Relaxed crystal structures

MgNi6Sb (Fm-3m), relaxed in r2SCAN:
{"group": "Fm-3m", "cell": {"a": 7.289}, "sites": [["Mg", "4a", 0, 0, 0], ["Sb", "4b", 0.5, 0.5, 0.5], ["Ni", "24d", 0, 0.25, 0.25]]}

Ni6InSb (Fm-3m), relaxed in r2SCAN:
{"group": "Fm-3m", "cell": {"a": 7.375}, "sites": [["In", "4a", 0, 0, 0], ["Sb", "4b", 0.5, 0.5, 0.5], ["Ni", "24d", 0, 0.25, 0.25]]}

Ni6InSbH2 (Fm-3m), no spin, relaxed in r2SCAN:
{"group": "Fm-3m", "cell": {"a": 7.465}, "sites": [["In", "4a", 0, 0, 0], ["Sb", "4b", 0.5, 0.5, 0.5], ["Ni", "24d", 0, 0.25, 0.25], ["H", "8c", 0.25, 0.25, 0.25]]}

HfNi6Sb (Fm-3m), relaxed in r2SCAN:
{"group": "Fm-3m", "cell": {"a": 7.376}, "sites": [["Hf", "4a", 0, 0, 0], ["Sb", "4b", 0.5, 0.5, 0.5], ["Ni", "24d", 0, 0.25, 0.25]]}

Ni6CdSb (P4/mmm), relaxed in r2SCAN:
{"group": "P4/mmm", "cell": {"a": 3.696, "c": 7.346}, "sites": [["Cd", "1a", 0, 0, 0], ["Sb", "1b", 0, 0, 0.5], ["Ni", "1c", 0.5, 0.5, 0], ["Ni", "1d", 0.5, 0.5, 0.5], ["Ni", "4i", 0, 0.5, 0.253]]}

Ni6InSb (I4/mmm), relaxed in r2SCAN:
{"group": "I4/mmm", "cell": {"a": 3.687, "c": 29.687}, "sites": [["In", "4e", 0, 0, 0.0626], ["Sb", "4e", 0, 0, 0.1893], ["Ni", "4e", 0, 0, 0.4374], ["Ni", "4e", 0, 0, 0.3149], ["Ni", "4c", 0, 0.5, 0], ["Ni", "8g", 0, 0.5, 0.1257], ["Ni", "4d", 0, 0.5, 0.25]]}

Ni6InSb (P4/mmm), relaxed in r2SCAN:
{"group": "P4/mmm", "cell": {"a": 3.693, "c": 14.758}, "sites": [["In", "2g", 0, 0, 0.1243], ["Sb", "2g", 0, 0, 0.3732], ["Ni", "2h", 0.5, 0.5, 0.1266], ["Ni", "2h", 0.5, 0.5, 0.3784], ["Ni", "2f", 0, 0.5, 0], ["Ni", "4i", 0, 0.5, 0.2522], ["Ni", "2e", 0, 0.5, 0.5]]}

Ni6InSb (P4/mmm), relaxed in r2SCAN:
{"group": "P4/mmm", "cell": {"a": 3.689, "c": 7.379}, "sites": [["In", "1a", 0, 0, 0], ["Sb", "1b", 0, 0, 0.5], ["Ni", "1c", 0.5, 0.5, 0], ["Ni", "1d", 0.5, 0.5, 0.5], ["Ni", "4i", 0, 0.5, 0.2539]]}

Ni6InSb (P-6m2), relaxed in r2SCAN:
{"group": "P-6m2", "cell": {"a": 5.246, "c": 4.206}, "sites": [["In", "1c", "1/3", "2/3", 0], ["Sb", "1f", "2/3", "1/3", 0.5], ["Ni", "3j", 0.8396, 0.1604, 0], ["Ni", "3k", 0.1583, 0.8417, 0.5]]}
